Relaxed structures: TiN(001) on Ti-ended Ti2SnC(0001) (211 MAX structure)

The metal film is strained to fit the substrate, and the learned potential PET-MAD placed it. DFT then relaxed the substrate's upper half and the film's two nearest planes, with the rest of the film rigid.

The substrate's slab alone (24 C, 24 Sn and 48 Ti atoms), relaxed in r2SCAN+rVV10:
96
Lattice="-4.7342 8.1998 0 -7.8903 -8.1998 0 0 0 31.1805" pbc="T T F"
Sn -7.885 -6.381 5.5
Sn -9.463 -3.647 5.5
Sn -6.307 -3.647 5.5
Sn -11.041 -0.914 5.5
Sn -7.885 -0.914 5.5
Sn -4.729 -0.914 5.5
Sn -1.573 -0.914 5.5
Sn -9.463 1.819 5.5
Sn -6.307 1.819 5.5
Sn -3.151 1.819 5.5
Sn -7.885 4.552 5.5
Sn -4.729 4.552 5.5
Ti -7.89 -4.556 7.999
Ti -4.734 -4.556 7.999
Ti -9.468 -1.822 7.999
Ti -6.312 -1.822 7.999
Ti -3.156 -1.822 7.999
Ti -11.046 0.911 7.999
Ti -7.89 0.911 7.999
Ti -4.734 0.911 7.999
Ti -1.578 0.911 7.999
Ti -6.312 3.644 7.999
Ti -3.156 3.644 7.999
Ti -4.734 6.378 7.999
C -6.313 -5.467 9.098
C -7.891 -2.733 9.098
C -4.735 -2.733 9.098
C -9.469 0 9.098
C -6.313 0 9.098
C -3.156 0 9.098
C 0 0 9.098
C -7.891 2.733 9.098
C -4.735 2.733 9.098
C -1.578 2.733 9.098
C -6.313 5.467 9.098
C -3.156 5.467 9.098
Ti -7.89 -6.378 10.214
Ti -9.468 -3.644 10.214
Ti -6.312 -3.644 10.214
Ti -11.046 -0.911 10.214
Ti -7.89 -0.911 10.214
Ti -4.734 -0.911 10.214
Ti -1.578 -0.911 10.214
Ti -9.468 1.822 10.214
Ti -6.312 1.822 10.214
Ti -3.156 1.822 10.214
Ti -7.89 4.556 10.214
Ti -4.734 4.556 10.214
Sn -7.89 -4.556 12.525
Sn -4.734 -4.556 12.525
Sn -9.468 -1.822 12.525
Sn -6.312 -1.822 12.525
Sn -3.156 -1.822 12.525
Sn -11.046 0.911 12.525
Sn -7.89 0.911 12.525
Sn -4.734 0.911 12.525
Sn -1.578 0.911 12.525
Sn -6.312 3.644 12.525
Sn -3.156 3.644 12.525
Sn -4.734 6.378 12.525
Ti -7.89 -6.378 14.841
Ti -9.468 -3.645 14.841
Ti -6.312 -3.645 14.841
Ti -11.046 -0.911 14.841
Ti -7.89 -0.911 14.841
Ti -4.734 -0.911 14.841
Ti -1.578 -0.911 14.841
Ti -9.468 1.822 14.841
Ti -6.312 1.822 14.841
Ti -3.156 1.822 14.841
Ti -7.89 4.555 14.841
Ti -4.734 4.555 14.841
C -6.312 -5.467 15.992
C -7.89 -2.733 15.992
C -4.734 -2.733 15.992
C -9.468 0 15.992
C -6.312 0 15.992
C -3.156 0 15.992
C 0 0 15.992
C -7.89 2.733 15.992
C -4.734 2.733 15.992
C -1.578 2.733 15.992
C -6.312 5.466 15.992
C -3.156 5.466 15.992
Ti -7.89 -4.556 17.037
Ti -4.734 -4.556 17.037
Ti -9.468 -1.822 17.037
Ti -6.312 -1.822 17.037
Ti -3.156 -1.822 17.037
Ti -11.046 0.911 17.037
Ti -7.89 0.911 17.037
Ti -4.734 0.911 17.037
Ti -1.578 0.911 17.037
Ti -6.312 3.644 17.037
Ti -3.156 3.644 17.037
Ti -4.734 6.378 17.037

The strained film alone (44 N and 44 Ti atoms), relaxed in r2SCAN+rVV10:
88
Lattice="-4.7342 8.1998 0 -7.8903 -8.1998 0 0 0 31.1805" pbc="T T F"
N -6.364 -5.445 19.322
N -9.95 -3.209 19.322
N -6.938 -2.463 19.322
N -3.925 -1.718 19.322
N -10.524 -0.227 19.322
N -7.511 0.519 19.322
N -4.499 1.264 19.322
N -1.486 2.01 19.322
N -8.085 3.5 19.322
N -5.073 4.246 19.322
N -5.646 7.228 19.322
Ti -7.584 -7.309 19.468
Ti -8.157 -4.327 19.468
Ti -5.145 -3.582 19.468
Ti -8.731 -1.346 19.468
Ti -5.719 -0.6 19.468
Ti -2.706 0.145 19.468
Ti -9.305 1.636 19.468
Ti -6.292 2.382 19.468
Ti -3.28 3.127 19.468
Ti -6.866 5.363 19.468
Ti -3.854 6.109 19.468
N -7.583 -7.309 21.43
N -8.157 -4.327 21.43
N -5.145 -3.582 21.43
N -8.731 -1.345 21.43
N -5.719 -0.6 21.43
N -2.706 0.146 21.43
N -9.305 1.636 21.43
N -6.292 2.382 21.43
N -3.28 3.127 21.43
N -6.866 5.364 21.43
N -3.854 6.109 21.43
Ti -6.364 -5.445 21.458
Ti -9.951 -3.209 21.458
Ti -6.938 -2.463 21.458
Ti -3.925 -1.718 21.458
Ti -10.524 -0.227 21.458
Ti -7.512 0.518 21.458
Ti -4.499 1.264 21.458
Ti -1.486 2.009 21.458
Ti -8.086 3.5 21.458
Ti -5.073 4.246 21.458
Ti -5.647 7.227 21.458
Ti -7.585 -7.31 23.535
N -6.365 -5.446 23.535
Ti -8.158 -4.328 23.535
Ti -5.146 -3.582 23.535
N -9.952 -3.21 23.535
N -6.939 -2.464 23.535
N -3.926 -1.719 23.535
Ti -8.732 -1.346 23.535
Ti -5.72 -0.601 23.535
N -10.525 -0.228 23.535
Ti -2.707 0.145 23.535
N -7.513 0.517 23.535
N -4.5 1.263 23.535
Ti -9.306 1.636 23.535
N -1.487 2.008 23.535
Ti -6.293 2.381 23.535
Ti -3.281 3.126 23.535
N -8.087 3.499 23.535
N -5.074 4.245 23.535
Ti -6.867 5.363 23.535
Ti -3.855 6.108 23.535
N -5.648 7.226 23.535
N -7.585 -7.31 25.648
Ti -6.365 -5.446 25.648
N -8.158 -4.328 25.648
N -5.146 -3.582 25.648
Ti -9.952 -3.21 25.648
Ti -6.939 -2.464 25.648
Ti -3.926 -1.719 25.648
N -8.732 -1.346 25.648
N -5.72 -0.601 25.648
Ti -10.526 -0.228 25.648
N -2.707 0.145 25.648
Ti -7.513 0.517 25.648
Ti -4.5 1.263 25.648
N -9.306 1.636 25.648
Ti -1.488 2.008 25.648
N -6.293 2.381 25.648
N -3.281 3.126 25.648
Ti -8.087 3.499 25.648
Ti -5.074 4.245 25.648
N -6.867 5.363 25.648
N -3.855 6.108 25.648
Ti -5.648 7.226 25.648
